Relaxed point defects in MgSiBa (P4/nmm)

Each is one defect in a periodic cell, named by the atoms that it adds and removes. Nearby atoms may have rearranged, and its site needn't be the most stable one. Unless it was free, the lattice is the bulk crystal's, which may come from another functional.

One Mg vacancy (Ba16Mg15Si16), relaxed in r2SCAN:
47
Lattice="0 -9.3017 7.87 -9.3017 0 7.87 -18.6034 -18.6034 15.7401" pbc="T T T"
Ba -3.507 -3.52 5.183
Si -5.814 -5.855 6.255
Mg -5.814 -8.139 7.87
Mg -1.21 -8.139 7.889
Mg -8.131 -5.822 7.87
Mg -3.496 -5.822 7.87
Mg -5.814 -3.535 7.851
Mg -8.165 -1.189 7.87
Si -8.097 -8.139 9.486
Si -3.53 -8.139 9.486
Si -8.136 -3.496 9.461
Ba -5.814 -10.48 10.554
Ba -10.433 -10.445 10.557
Ba -10.433 -5.833 10.557
Ba -12.809 -12.758 13.053
Ba -8.12 -12.822 13.053
Ba -12.774 -8.139 13.056
Ba -7.993 -8.139 13.3
Si -10.457 -15.119 14.149
Si -15.115 -14.961 14.136
Si -10.472 -10.461 14.149
Si -15.115 -10.423 14.125
Mg -17.467 -15.089 15.74
Mg -12.764 -15.089 15.74
Mg -10.464 -12.79 15.74
Mg -15.115 -12.743 15.721
Mg -17.433 -10.456 15.74
Mg -12.798 -10.456 15.74
Mg -10.417 -17.441 15.759
Si -17.595 -17.441 17.344
Si -12.635 -17.441 17.344
Si -17.437 -12.782 17.331
Si -12.793 -12.782 17.331
Ba -15.115 -19.62 18.181
Ba -15.115 -15.262 18.181
Ba -19.798 -19.747 18.427
Ba -19.798 -15.134 18.427
Ba -17.422 -22.06 20.923
Ba -17.456 -17.441 20.926
Ba -22.238 -17.441 21.17
Si -19.774 -24.42 22.019
Si -24.417 -19.92 22.006
Si -19.759 -19.763 22.019
Mg -19.766 -22.092 23.61
Mg -22.066 -19.792 23.61
Si -22.095 -22.099 25.201
Ba -24.417 -24.401 26.294
